Relaxed surfaces of Hf5B8Sn2 (P-6m2)

Miller indices refer to the conventional cell with roughly a = 3.2 Å, c = 65.1 Å. A slab's termination, or an adsorbate's site, needn't be the most stable one. Unless it was free, the lattice is the bulk crystal's, which may come from another functional.

A (10-15) slab (96 B, 60 Hf and 24 Sn atoms), relaxed in r2SCAN with the first 109 atoms held:
180
Lattice="3.1617 0 0 1.5808 66.7736 0 0 0 29.9415" pbc="T T F"
B 1.581 51.739 11.715
B 3.162 12.415 11.87
B 3.162 48.154 11.896
Hf 1.581 17.698 12.044
B 1.581 0.389 12.148
B 3.162 22.991 12.22
Sn 1.581 27.25 12.18
Hf 3.162 58.346 12.166
Hf 3.162 5.62 12.312
B 3.162 40.989 12.26
B 1.581 63.577 12.33
Hf 1.581 46.269 12.434
B 3.162 15.812 12.581
B 3.162 51.556 12.609
Sn 1.581 55.772 12.56
B 1.581 12.224 12.762
Hf 1.581 21.097 12.756
Sn 1.581 30.257 12.81
B 1.581 3.786 12.86
Hf 3.162 61.694 12.868
B 3.162 0.203 13.042
B 3.162 44.383 12.972
Hf 1.581 49.663 13.145
B 1.581 40.788 13.151
Hf 3.162 10.393 13.311
B 3.162 19.209 13.293
B 1.581 59.806 13.405
B 1.581 15.626 13.475
Hf 1.581 24.436 13.455
Sn 1.581 33.335 13.455
Hf 3.162 65.089 13.579
Sn 1.581 7.821 13.705
Hf 3.162 38.97 13.702
B 3.162 47.781 13.683
B 3.162 3.604 13.754
Hf 1.581 53.012 13.847
B 1.581 44.193 13.864
Hf 3.162 13.742 14.013
B 3.162 22.603 14.004
Sn 1.581 36.342 14.085
B 1.581 63.203 14.116
B 1.581 19.025 14.187
Hf 1.581 1.711 14.29
B 3.162 59.614 14.297
Hf 3.162 42.308 14.402
B 3.162 51.178 14.395
B 1.581 11.853 14.55
B 1.581 47.592 14.576
Hf 3.162 17.136 14.724
Hf 1.581 57.785 14.846
B 1.581 66.601 14.828
B 1.581 22.43 14.9
Sn 3.162 26.689 14.86
B 1.581 40.428 14.94
Hf 1.581 5.059 14.991
B 3.162 63.016 15.01
Hf 3.162 45.708 15.114
Sn 3.162 55.21 15.24
B 1.581 15.25 15.261
B 1.581 50.994 15.289
B 3.162 11.662 15.442
Hf 3.162 20.536 15.436
B 3.162 3.225 15.54
Sn 3.162 29.696 15.49
Hf 1.581 61.132 15.548
B 1.581 43.822 15.651
B 3.162 66.415 15.722
B 3.162 40.227 15.831
Hf 3.162 49.102 15.825
Hf 1.581 9.832 15.991
B 1.581 18.648 15.973
Hf 3.162 23.874 16.135
Sn 3.162 32.774 16.135
B 3.162 59.245 16.085
B 3.162 15.065 16.155
Hf 1.581 64.528 16.259
B 1.581 3.042 16.434
Sn 3.162 7.259 16.385
Hf 1.581 38.408 16.382
B 1.581 47.219 16.363
B 3.162 43.631 16.544
Hf 3.162 52.451 16.526
Hf 1.581 13.181 16.693
B 1.581 22.042 16.684
Sn 3.162 35.781 16.765
B 3.162 62.642 16.796
B 3.162 18.464 16.867
Hf 3.162 1.15 16.97
B 1.581 59.053 16.977
Hf 1.581 41.746 17.082
B 1.581 50.616 17.075
B 3.162 11.292 17.23
B 3.162 47.031 17.256
Hf 1.581 16.575 17.404
Sn 1.581 26.127 17.54
Hf 3.162 57.224 17.526
B 3.162 66.04 17.508
B 3.162 21.869 17.58
B 3.162 39.866 17.62
Hf 3.162 4.497 17.671
B 1.581 62.454 17.689
Hf 1.581 45.146 17.794
B 3.162 14.689 17.941
Sn 1.581 54.649 17.919
B 3.162 50.433 17.969
B 1.581 11.101 18.122
Hf 1.581 19.975 18.116
Sn 1.581 29.134 18.17
Hf 3.162 60.571 18.228
B 1.581 4.714 7.824
B 3.162 4.631 8.323
Hf 1.581 2.688 8.982
B 3.162 23.637 8.989
B 3.162 52.2 9.386
B 1.581 12.884 9.529
Hf 3.162 18.183 9.455
B 1.581 23.544 9.495
B 3.162 0.984 9.591
Hf 1.581 6.106 9.627
B 1.581 52.107 9.875
B 3.162 12.767 10.025
B 1.581 16.499 9.97
Hf 3.162 21.633 10.123
B 3.162 4.292 10.171
B 1.581 0.695 10.324
Hf 3.162 50.138 10.505
Sn 3.162 8.415 10.649
B 1.581 19.742 10.612
Hf 1.581 10.915 10.673
B 3.162 16.215 10.749
Hf 3.162 25.008 10.81
Hf 1.581 65.602 10.94
B 3.162 60.301 11.035
B 1.581 4.123 11.066
B 1.581 48.42 11.113
Hf 3.162 53.574 11.207
Hf 1.581 14.36 11.311
B 1.581 23.177 11.328
B 3.162 19.555 11.493
B 1.581 60.17 11.54
B 3.162 63.874 11.533
Hf 3.162 2.269 11.661
B 3.162 43.296 18.345
B 1.581 65.739 18.303
B 1.581 39.657 18.49
Hf 1.581 48.503 18.465
Hf 3.162 9.274 18.638
B 1.581 14.418 18.744
B 3.162 18.094 18.731
Hf 1.581 23.339 18.767
B 1.581 58.703 18.783
Hf 3.162 63.984 18.903
Sn 1.581 32.261 19.119
Hf 3.162 37.858 19.078
B 3.162 46.687 19.122
Sn 1.581 6.668 19.215
B 1.581 17.975 19.242
B 1.581 43.097 19.226
Hf 1.581 51.923 19.161
Hf 3.162 12.697 19.259
Sn 1.581 35.252 19.638
B 1.581 62.123 19.553
Hf 3.162 41.188 19.707
B 3.162 58.508 19.672
B 1.581 46.36 19.864
Hf 1.581 56.666 20.165
Sn 3.162 25.424 20.301
B 1.581 39.352 20.302
B 3.162 61.816 20.298
Hf 3.162 44.6 20.448
Sn 3.162 54.065 20.746
Hf 1.581 60.096 20.809
Sn 3.162 28.393 20.871
B 1.581 42.739 21.069
B 3.162 39.167 21.175
Hf 1.581 37.404 21.788
B 3.162 42.421 21.803
Sn 3.162 31.903 21.876
Hf 1.581 40.722 22.333
Sn 3.162 34.89 22.447

A (10-12) slab (96 B, 60 Hf and 24 Sn atoms), relaxed in r2SCAN with the first 88 atoms held:
180
Lattice="3.1617 0 0 0 65.5841 0 0 0 28.5957" pbc="T T F"
B 0 44.651 11.729
Sn 1.581 55.754 11.743
B 1.581 13.017 11.826
B 0 23.471 11.786
Hf 0 3 11.902
B 0 48.112 12.019
B 1.581 16.481 12.116
Sn 0 27.63 12.134
B 1.581 59.862 12.088
Hf 0 6.408 12.188
Hf 1.581 39.448 12.209
B 0 51.576 12.309
B 1.581 19.942 12.406
Sn 0 30.691 12.391
B 1.581 63.321 12.377
Hf 1.581 42.847 12.494
Hf 0 11.268 12.595
B 1.581 1.197 12.667
B 1.581 23.408 12.697
Sn 0 33.826 12.654
Hf 1.581 46.308 12.784
Hf 0 14.677 12.881
Sn 0 36.887 12.91
B 1.581 4.655 12.957
B 0 59.781 12.997
Hf 1.581 49.764 13.073
Hf 0 18.133 13.17
Sn 1.581 8.763 13.301
B 0 41.046 13.259
B 0 63.244 13.287
Hf 1.581 53.173 13.359
Hf 0 21.594 13.461
B 0 44.502 13.548
B 0 1.121 13.577
B 1.581 12.868 13.645
Hf 0 24.993 13.745
B 0 47.962 13.838
Hf 1.581 58.033 13.766
B 0 4.584 13.867
B 1.581 16.327 13.935
B 0 51.42 14.128
Hf 1.581 61.441 14.052
B 1.581 19.786 14.225
B 1.581 40.956 14.167
Hf 1.581 64.898 14.341
B 1.581 23.242 14.514
B 1.581 44.423 14.457
Sn 0 55.526 14.472
Hf 1.581 2.771 14.631
B 0 12.788 14.554
B 1.581 47.884 14.747
B 0 16.252 14.845
B 0 59.634 14.816
Hf 1.581 6.179 14.917
Sn 1.581 27.401 14.863
Hf 0 39.219 14.937
B 1.581 51.348 15.038
B 0 19.713 15.135
Sn 1.581 30.463 15.12
B 0 63.092 15.106
Hf 0 42.618 15.222
Hf 1.581 11.039 15.324
B 0 0.968 15.396
B 0 23.18 15.425
Sn 1.581 33.597 15.382
Hf 0 46.079 15.512
Hf 1.581 14.449 15.609
Sn 1.581 36.659 15.639
B 0 4.426 15.686
B 1.581 59.552 15.725
Hf 0 49.535 15.802
Hf 1.581 17.904 15.899
Sn 0 8.534 16.03
B 1.581 40.818 15.987
B 1.581 63.015 16.015
Hf 0 52.945 16.087
Hf 1.581 21.366 16.189
B 1.581 0.892 16.305
B 1.581 44.274 16.277
B 0 12.64 16.374
Hf 1.581 24.765 16.474
Hf 0 57.804 16.495
B 1.581 4.355 16.596
B 1.581 47.733 16.567
B 0 16.098 16.664
Hf 0 61.212 16.78
B 0 40.728 16.896
B 1.581 51.192 16.856
B 1.581 4.996 7.829
B 0 4.978 8.352
B 1.581 13.349 8.536
B 0 51.825 9.021
Hf 1.581 65.292 9.009
B 0 13.297 9.054
Hf 1.581 3.18 9.227
B 1.581 23.666 9.412
Hf 1.581 6.591 9.452
B 1.581 51.796 9.537
B 0 60.009 9.712
B 0 63.697 9.736
Hf 1.581 11.519 9.874
B 0 23.626 9.921
B 0 1.38 9.961
B 0 4.868 10.219
Sn 0 9.013 10.184
Hf 1.581 14.924 10.214
Hf 0 46.444 10.177
B 1.581 59.965 10.214
Hf 0 49.978 10.396
B 1.581 63.506 10.533
Hf 1.581 18.354 10.56
Hf 0 53.399 10.664
Hf 1.581 21.808 10.785
B 1.581 41.238 10.844
B 1.581 1.312 10.852
B 0 13.108 10.918
B 1.581 44.838 10.9
B 1.581 4.795 11.125
Hf 1.581 25.241 11.053
B 1.581 48.158 11.114
Hf 0 58.204 11.098
B 0 16.582 11.224
Hf 0 61.716 11.293
B 0 41.184 11.362
B 1.581 51.65 11.399
B 0 19.997 11.507
Hf 0 65.147 11.671
B 0 19.575 16.97
Hf 0 64.627 17.108
B 0 23.026 17.242
B 0 44.181 17.17
Hf 0 2.577 17.287
B 1.581 12.541 17.275
Sn 1.581 55.304 17.305
B 0 47.644 17.476
Hf 0 5.997 17.588
B 1.581 16.006 17.567
B 1.581 59.418 17.555
Sn 0 27.126 17.746
Hf 1.581 38.993 17.675
B 0 51.132 17.761
B 1.581 19.505 17.87
Hf 1.581 42.366 17.894
B 1.581 62.845 17.898
Hf 0 10.769 17.989
B 1.581 22.961 18.13
B 1.581 0.774 18.19
Sn 0 30.125 18.223
Hf 0 14.193 18.262
Hf 1.581 45.801 18.272
Sn 0 33.469 18.516
Hf 1.581 49.342 18.46
B 0 59.339 18.453
Hf 0 17.675 18.636
Sn 0 36.49 18.576
B 0 0.738 18.701
B 0 40.618 18.712
B 0 62.667 18.696
Hf 1.581 52.746 18.779
Sn 1.581 8.29 18.913
Hf 0 21.181 18.863
B 0 44.013 19.036
Hf 0 24.504 19.188
Hf 1.581 57.6 19.219
B 1.581 15.789 19.444
B 0 47.532 19.356
Hf 1.581 61.02 19.413
B 1.581 40.544 19.596
B 1.581 19.403 19.753
B 1.581 43.829 19.828
B 1.581 47.496 19.866
B 0 15.776 19.966
Sn 0 55.073 20.136
B 0 19.325 20.267
Hf 0 38.885 20.439
Sn 1.581 26.66 20.578
Hf 0 42.209 20.567
Sn 1.581 29.616 20.98
Sn 1.581 33.527 21.323
Sn 1.581 36.515 21.433

A (10-12) slab (96 B, 60 Hf and 24 Sn atoms), relaxed in r2SCAN with the first 88 atoms held:
180
Lattice="3.1617 0 0 0 65.5841 0 0 0 28.5957" pbc="T T F"
B 0 44.651 11.729
Sn 1.581 55.754 11.743
B 1.581 13.017 11.826
B 0 23.471 11.786
Hf 0 3 11.902
B 0 48.112 12.019
B 1.581 16.481 12.116
Sn 0 27.63 12.134
B 1.581 59.862 12.088
Hf 0 6.408 12.188
Hf 1.581 39.448 12.209
B 0 51.576 12.309
B 1.581 19.942 12.406
Sn 0 30.691 12.391
B 1.581 63.321 12.377
Hf 1.581 42.847 12.494
Hf 0 11.268 12.595
B 1.581 1.197 12.667
B 1.581 23.408 12.697
Sn 0 33.826 12.654
Hf 1.581 46.308 12.784
Hf 0 14.677 12.881
Sn 0 36.887 12.91
B 1.581 4.655 12.957
B 0 59.781 12.997
Hf 1.581 49.764 13.073
Hf 0 18.133 13.17
Sn 1.581 8.763 13.301
B 0 41.046 13.259
B 0 63.244 13.287
Hf 1.581 53.173 13.359
Hf 0 21.594 13.461
B 0 44.502 13.548
B 0 1.121 13.577
B 1.581 12.868 13.645
Hf 0 24.993 13.745
B 0 47.962 13.838
Hf 1.581 58.033 13.766
B 0 4.584 13.867
B 1.581 16.327 13.935
B 0 51.42 14.128
Hf 1.581 61.441 14.052
B 1.581 19.786 14.225
B 1.581 40.956 14.167
Hf 1.581 64.898 14.341
B 1.581 23.242 14.514
B 1.581 44.423 14.457
Sn 0 55.526 14.472
Hf 1.581 2.771 14.631
B 0 12.788 14.554
B 1.581 47.884 14.747
B 0 16.252 14.845
B 0 59.634 14.816
Hf 1.581 6.179 14.917
Sn 1.581 27.401 14.863
Hf 0 39.219 14.937
B 1.581 51.348 15.038
B 0 19.713 15.135
Sn 1.581 30.463 15.12
B 0 63.092 15.106
Hf 0 42.618 15.222
Hf 1.581 11.039 15.324
B 0 0.968 15.396
B 0 23.18 15.425
Sn 1.581 33.597 15.382
Hf 0 46.079 15.512
Hf 1.581 14.449 15.609
Sn 1.581 36.659 15.639
B 0 4.426 15.686
B 1.581 59.552 15.725
Hf 0 49.535 15.802
Hf 1.581 17.904 15.899
Sn 0 8.534 16.03
B 1.581 40.818 15.987
B 1.581 63.015 16.015
Hf 0 52.945 16.087
Hf 1.581 21.366 16.189
B 1.581 0.892 16.305
B 1.581 44.274 16.277
B 0 12.64 16.374
Hf 1.581 24.765 16.474
Hf 0 57.804 16.495
B 1.581 4.355 16.596
B 1.581 47.733 16.567
B 0 16.098 16.664
Hf 0 61.212 16.78
B 0 40.728 16.896
B 1.581 51.192 16.856
B 1.581 5.007 7.837
B 0 4.978 8.354
B 1.581 13.35 8.536
Hf 1.581 61.862 8.714
B 0 51.837 9.031
Hf 1.581 65.286 8.996
B 0 13.297 9.054
Hf 1.581 3.176 9.23
B 1.581 23.668 9.412
B 0 60.216 9.441
Hf 1.581 6.598 9.456
B 1.581 51.799 9.54
B 0 63.532 9.676
B 0 1.369 9.942
Hf 1.581 11.521 9.873
B 0 23.627 9.921
Hf 0 43.037 9.867
B 0 4.861 10.22
Sn 0 9.016 10.187
Hf 1.581 14.924 10.214
Hf 0 46.491 10.161
B 1.581 59.984 10.19
Hf 0 49.976 10.401
Hf 1.581 18.354 10.56
B 1.581 41.375 10.585
B 1.581 63.444 10.569
Hf 0 53.408 10.67
B 1.581 1.311 10.841
Hf 1.581 21.808 10.785
B 1.581 44.726 10.829
B 0 13.109 10.918
B 1.581 4.793 11.126
Hf 1.581 25.242 11.054
B 1.581 48.159 11.112
Hf 0 58.317 11.051
B 0 16.582 11.224
B 0 41.143 11.342
B 1.581 51.646 11.401
Hf 0 61.686 11.373
B 0 19.997 11.507
Hf 0 65.111 11.626
B 0 19.575 16.97
Hf 0 64.704 17.071
B 0 23.028 17.242
B 0 44.181 17.182
Hf 0 2.581 17.288
B 1.581 12.541 17.275
Sn 1.581 55.313 17.316
B 0 47.677 17.473
Hf 0 5.999 17.587
B 1.581 16.006 17.567
Hf 1.581 38.942 17.621
B 1.581 59.382 17.592
Sn 0 27.13 17.734
B 0 51.144 17.759
B 1.581 19.505 17.869
B 1.581 62.85 17.903
Hf 0 10.769 17.989
Hf 1.581 42.331 17.963
B 1.581 22.963 18.133
B 1.581 0.82 18.19
Sn 0 30.156 18.157
Hf 1.581 45.882 18.238
Hf 0 14.194 18.261
Sn 0 33.409 18.44
B 0 59.173 18.412
B 0 62.836 18.434
Sn 0 36.458 18.546
Hf 1.581 49.354 18.461
Hf 0 17.675 18.637
B 0 0.75 18.711
B 0 40.544 18.725
Hf 1.581 52.753 18.784
Sn 1.581 8.29 18.915
Hf 0 21.181 18.862
B 0 44.014 19.068
Hf 0 24.511 19.185
Hf 1.581 57.651 19.242
B 1.581 15.79 19.444
B 0 47.587 19.358
B 1.581 40.345 19.531
B 1.581 43.998 19.591
B 1.581 19.404 19.753
B 1.581 47.518 19.877
B 0 15.776 19.966
Sn 0 55.066 20.144
B 0 19.327 20.267
Hf 0 38.886 20.422
Sn 1.581 26.689 20.561
Sn 1.581 29.669 20.912
Sn 1.581 33.427 21.237
Sn 1.581 36.432 21.339
